Relaxed structures from a DFT study of the gas-phase ligand exchange Rh(CH2CHCH2)3 + AlCl3 → Rh(CH2CHCH2)2Cl + Al(CH2CHCH2)Cl2

They can include metastable forms and fragments. Learned potentials proposed many of the starting structures.

A free molecule (9 C, 15 H and 1 Rh atoms, singlet), relaxed in ωB97X-D3(BJ):
25
pbc="F F F"
Rh 0.017 0.005 0.004
C 0.314 0.855 1.986
H 0.95 0.155 2.531
H 0.601 1.907 2.077
C -1.052 0.544 1.763
H -1.76 1.36 1.579
C -1.434 -0.782 1.446
H -2.464 -0.96 1.125
H -0.953 -1.624 1.953
C -0.171 -1.724 -1.357
H -0.879 -2.376 -0.841
H -0.369 -1.561 -2.42
C 1.155 -1.602 -0.895
H 1.928 -1.251 -1.585
C 1.425 -1.593 0.496
H 2.436 -1.334 0.823
H 0.885 -2.277 1.156
C -1.275 1.197 -1.292
H -2.248 1.529 -0.916
H -1.303 0.671 -2.249
C -0.117 1.922 -0.924
H -0.201 2.728 -0.186
C 1.162 1.404 -1.24
H 1.308 0.904 -2.203
H 2.046 1.903 -0.833

A free molecule (6 C, 1 Cl, 10 H and 1 Rh atoms, singlet), relaxed in ωB97X-D3(BJ):
18
pbc="F F F"
Rh -0.387 0.212 0.385
C -1.02 -1.613 1.329
H -2.064 -1.634 0.99
H -0.868 -1.729 2.404
C 0.018 -1.883 0.417
H 1.013 -2.153 0.787
C -0.143 -1.435 -0.923
H 0.708 -1.507 -1.608
H -1.125 -1.52 -1.406
C -0.313 1.677 -1.238
H -0.106 1.066 -2.12
H -1.173 2.35 -1.296
C 0.669 1.917 -0.274
H 0.555 2.742 0.434
C 1.546 0.82 0.023
H 2.163 0.887 0.925
H 1.991 0.247 -0.798
Cl -1.464 1.556 1.97

The products' complex (1 Al, 9 C, 3 Cl, 15 H and 1 Rh atoms, singlet), relaxed in ωB97X-D3(BJ):
29
pbc="F F F"
Rh 0.894 -0.138 0.762
C 0.689 -1.568 -0.91
H -0.001 -2.407 -0.785
H 0.46 -0.879 -1.728
C 1.962 -1.634 -0.339
H 2.245 -2.511 0.251
C 2.716 -0.422 -0.216
H 3.645 -0.452 0.362
H 2.72 0.293 -1.046
C -2.017 -0.283 -3.192
H -1.812 -1.283 -3.585
H -1.602 0.568 -3.745
C -2.755 -0.105 -2.089
H -3.137 -0.999 -1.577
C -3.065 1.201 -1.431
H -4.088 1.209 -1.018
H -2.984 2.04 -2.144
C 1.387 -1.073 2.562
H 2.097 -1.906 2.565
H 0.434 -1.284 3.057
C 1.915 0.259 2.6
H 2.992 0.421 2.489
C 1.03 1.324 2.413
H 1.42 2.32 2.186
H 0.011 1.288 2.806
Al -1.786 1.512 0.008
Cl -1.562 -0.316 1.247
Cl -2.06 3.143 1.339
Cl 0.251 1.682 -0.844

An intermediate (1 Al, 9 C, 3 Cl, 15 H and 1 Rh atoms, singlet), relaxed in ωB97X-D3(BJ):
29
pbc="F F F"
Rh -0.06 -0.61 0.203
C 0.729 0.215 -1.854
H 0.237 -0.534 -2.478
H 1.823 0.187 -1.822
C 0.075 1.359 -1.478
H -0.999 1.407 -1.691
C 0.713 2.603 -0.994
H 1.698 2.732 -1.473
H 0.091 3.476 -1.245
C -1.843 -1.195 -0.737
H -2.037 -2.256 -0.924
H -1.963 -0.559 -1.62
C -2.168 -0.675 0.556
H -2.453 -1.371 1.35
C -1.785 0.626 0.898
H -1.856 1.454 0.193
H -1.79 0.921 1.949
C 1.561 -2.066 -0.264
H 1.741 -2.369 -1.298
H 2.405 -1.609 0.259
C 0.519 -2.674 0.446
H -0.138 -3.383 -0.067
C 0.115 -2.118 1.694
H 0.868 -1.733 2.386
H -0.779 -2.525 2.175
Al 1.156 2.752 0.931
Cl 2.94 3.864 1.24
Cl 1.634 0.647 1.491
Cl -0.435 3.435 2.175

The reactants' complex (1 Al, 9 C, 3 Cl, 15 H and 1 Rh atoms, singlet), relaxed in ωB97X-D3(BJ):
29
pbc="F F F"
Rh -0.172 -0.563 0.3
C 0.217 -0.176 2.444
H 0.835 -1.019 2.759
H 0.581 0.814 2.733
C -1.15 -0.353 2.178
H -1.829 0.505 2.207
C -1.564 -1.563 1.541
H -2.599 -1.643 1.197
H -1.112 -2.507 1.866
C 1.384 -2.086 0.32
H 2.25 -1.545 -0.075
H 1.572 -2.672 1.225
C 0.347 -2.494 -0.546
H -0.323 -3.302 -0.238
C -0.043 -1.651 -1.607
H -0.962 -1.885 -2.151
H 0.714 -1.113 -2.185
C -1.545 0.841 -0.734
H -2.544 0.999 -0.321
H -1.501 0.57 -1.789
C -0.466 1.501 -0.13
H -0.635 2.133 0.746
C 0.902 1.332 -0.552
H 1.156 0.764 -1.453
H 1.709 1.591 0.14
Al 1.137 3.076 -1.747
Cl 3.214 3.054 -2.157
Cl -0.075 2.708 -3.448
Cl 0.5 4.684 -0.523
